Relaxed crystal structures

CuNiRu2O6 (C2/m), relaxed in r2SCAN+U:
{"group": "C2/m", "cell": {"a": 5.215, "b": 8.7, "c": 5.363, "beta": 108.91}, "sites": [["Cu", "2a", 0, 0, 0], ["Ni", "2c", 0, 0, 0.5], ["Ru", "4h", 0, 0.3293, 0.5], ["O", "4i", 0.4098, 0, 0.6961], ["O", "8j", 0.1026, 0.1622, 0.2825]]}

CuNiRu2O6 (R3), relaxed in r2SCAN+U:
{"group": "R3", "cell": {"a": 5.026, "c": 14.121}, "sites": [["Ni", "3a", 0, 0, 0.353], ["Cu", "3a", 0, 0, 0.642], ["Ru", "3a", 0, 0, 0.1561], ["Ru", "3a", 0, 0, 0.8424], ["O", "9b", 0.314, 0.0097, 0.2478], ["O", "9b", 0.685, 0.9943, 0.7525]]}

CuNiRu2O6 (R3), relaxed in r2SCAN+U:
{"group": "R3", "cell": {"a": 5.075, "c": 13.709}, "sites": [["Ru", "3a", 0, 0, 0], ["Ru", "3a", 0, 0, 0.5034], ["Ni", "3a", 0, 0, 0.3041], ["Cu", "3a", 0, 0, 0.7953], ["O", "9b", 0.0372, 0.3526, 0.0733], ["O", "9b", 0.6509, 0.9699, 0.5746]]}

CuNiRu2O6 (P-1), relaxed in r2SCAN+U:
{"group": "P-1", "cell": {"a": 4.778, "b": 3.091, "c": 14.273, "alpha": 84.19, "beta": 86.21, "gamma": 88.97}, "sites": [["Ni", "1a", 0, 0, 0], ["Ni", "1e", 0.5, 0.5, 0], ["Cu", "1b", 0, 0, 0.5], ["Cu", "1h", 0.5, 0.5, 0.5], ["Ru", "2i", 0.6123, 0.9198, 0.1719], ["Ru", "2i", 0.0851, 0.3712, 0.3199], ["O", "2i", 0.8085, 0.4524, 0.0915], ["O", "2i", 0.3369, 0.9679, 0.0768], ["O", "2i", 0.4202, 0.3937, 0.2352], ["O", "2i", 0.9143, 0.8904, 0.2559], ["O", "2i", 0.2455, 0.8031, 0.3958], ["O", "2i", 0.7726, 0.2884, 0.414]]}

CuNiRu2O6 (Pc), relaxed in r2SCAN+U:
{"group": "Pc", "cell": {"a": 3.086, "b": 30.602, "c": 5.3, "beta": 124.57}, "sites": [["Cu", "2a", 0, 0.1254, 0], ["Cu", "2a", 0.0197, 0.1614, 0.6015], ["Ni", "2a", 0.6085, 0.0241, 0.9498], ["Ni", "2a", 0.6273, 0.0698, 0.4502], ["Ru", "2a", 0.1222, 0.3114, 0.6263], ["Ru", "2a", 0.1282, 0.4623, 0.6273], ["Ru", "2a", 0.1285, 0.3868, 0.127], ["Ru", "2a", 0.129, 0.235, 0.1299], ["O", "2a", 0.0884, 0.067, 0.9408], ["O", "2a", 0.076, 0.1155, 0.3896], ["O", "2a", 0.1162, 0.0236, 0.4517], ["O", "2a", 0.4226, 0.2626, 0.9164], ["O", "2a", 0.4208, 0.2844, 0.4168], ["O", "2a", 0.4233, 0.4147, 0.9221], ["O", "2a", 0.4229, 0.4344, 0.4223], ["O", "2a", 0.8252, 0.4902, 0.8313], ["O", "2a", 0.8219, 0.339, 0.8328], ["O", "2a", 0.8266, 0.3591, 0.3328], ["O", "2a", 0.8408, 0.2116, 0.3493], ["O", "2a", 0.8874, 0.1829, 0.8798]]}
